Relaxed surfaces of La2Pt6Si (R-3m)

Miller indices refer to the conventional cell with roughly a = 5.8 Å, c = 16.7 Å. A slab's termination, or an adsorbate's site, needn't be the most stable one. Unless it was free, the lattice is the bulk crystal's, which may come from another functional.

A (0001) slab with O added as an adsorbate (4 La, 1 O, 12 Pt and 2 Si atoms), relaxed in RPBE with the first 12 atoms held:
19
Lattice="5.8436 0 0 -2.9218 5.0607 0 0 0 25.1321" pbc="T T F"
Pt 0 1.738 6.659
Pt -1.417 4.192 6.659
Pt 1.417 4.192 6.659
La 2.922 1.687 7.36
Si 0 0 8.379
La 0 3.374 9.416
Pt 1.476 0.852 10.143
Pt 4.367 0.852 10.143
Pt 2.922 3.356 10.143
Pt 2.922 0.018 12.489
Pt 1.476 2.521 12.489
Pt 4.367 2.521 12.489
La 2.922 5.057 13.292
Si 0 3.355 14.244
La 2.922 1.656 15.355
Pt 0 1.487 15.986
Pt -1.303 4.115 16.122
Pt 1.303 4.115 16.122
O 2.922 3.3 17.043

A (0001) slab with O added as an adsorbate (4 La, 1 O, 12 Pt and 2 Si atoms), relaxed in RPBE with the first 12 atoms held:
19
Lattice="5.8436 0 0 -2.9218 5.0607 0 0 0 25.1321" pbc="T T F"
Pt 0 1.738 6.659
Pt -1.417 4.192 6.659
Pt 1.417 4.192 6.659
La 2.922 1.687 7.36
Si 0 0 8.379
La 0 3.374 9.416
Pt 1.476 0.852 10.143
Pt 4.367 0.852 10.143
Pt 2.922 3.356 10.143
Pt 2.922 0.018 12.489
Pt 1.476 2.521 12.489
Pt 4.367 2.521 12.489
La 5.838 0.003 13.274
Si 0.033 3.355 14.26
La 2.957 1.666 15.329
Pt -1.359 4.158 16.011
Pt 0.018 1.48 16.055
Pt 1.649 4.306 16.055
O 1.613 2.442 17.002

A (0001) slab with CO added as an adsorbate (1 C, 4 La, 1 O, 12 Pt and 2 Si atoms), relaxed in RPBE with the first 12 atoms held:
20
Lattice="5.8436 0 0 -2.9218 5.0607 0 0 0 25.1321" pbc="T T F"
Pt 0 1.738 6.659
Pt -1.417 4.192 6.659
Pt 1.417 4.192 6.659
La 2.922 1.687 7.36
Si 0 0 8.379
La 0 3.374 9.416
Pt 1.476 0.852 10.143
Pt 4.367 0.852 10.143
Pt 2.922 3.356 10.143
Pt 2.922 0.018 12.489
Pt 1.476 2.521 12.489
Pt 4.367 2.521 12.489
La -0.001 0.019 13.2
Si 0 3.346 14.282
La 2.924 1.766 15.243
Pt -1.519 4.361 15.963
Pt 1.52 4.358 15.964
Pt -0.001 1.853 16.304
C 0 1.684 18.234
O -0.004 1.634 19.389

A (0001) slab with CO added as an adsorbate (1 C, 4 La, 1 O, 12 Pt and 2 Si atoms), relaxed in RPBE with the first 12 atoms held:
20
Lattice="5.8436 0 0 -2.9218 5.0607 0 0 0 25.1321" pbc="T T F"
Pt 0 1.738 6.659
Pt -1.417 4.192 6.659
Pt 1.417 4.192 6.659
La 2.922 1.687 7.36
Si 0 0 8.379
La 0 3.374 9.416
Pt 1.476 0.852 10.143
Pt 4.367 0.852 10.143
Pt 2.922 3.356 10.143
Pt 2.922 0.018 12.489
Pt 1.476 2.521 12.489
Pt 4.367 2.521 12.489
La -2.913 5.056 13.111
Si -0.028 3.39 14.245
La 2.926 1.683 15.217
Pt -1.503 4.24 15.989
Pt 0.032 1.613 16.162
Pt 1.54 4.225 16.164
C 0.885 2.863 17.613
O 0.822 2.897 18.787

A (0001) slab (4 La, 12 Pt and 2 Si atoms), relaxed in RPBE with the first 12 atoms held:
18
Lattice="5.8436 0 0 -2.9218 5.0607 0 0 0 25.1321" pbc="T T F"
Pt 0 1.738 6.659
Pt -1.417 4.192 6.659
Pt 1.417 4.192 6.659
La 2.922 1.687 7.36
Si 0 0 8.379
La 0 3.374 9.416
Pt 1.476 0.852 10.143
Pt 4.367 0.852 10.143
Pt 2.922 3.356 10.143
Pt 2.922 0.018 12.489
Pt 1.476 2.521 12.489
Pt 4.367 2.521 12.489
La 0 0.001 13.22
Si 0 3.374 14.25
La 2.922 1.689 15.272
Pt 0 1.641 15.974
Pt -1.504 4.245 15.974
Pt 1.504 4.245 15.974
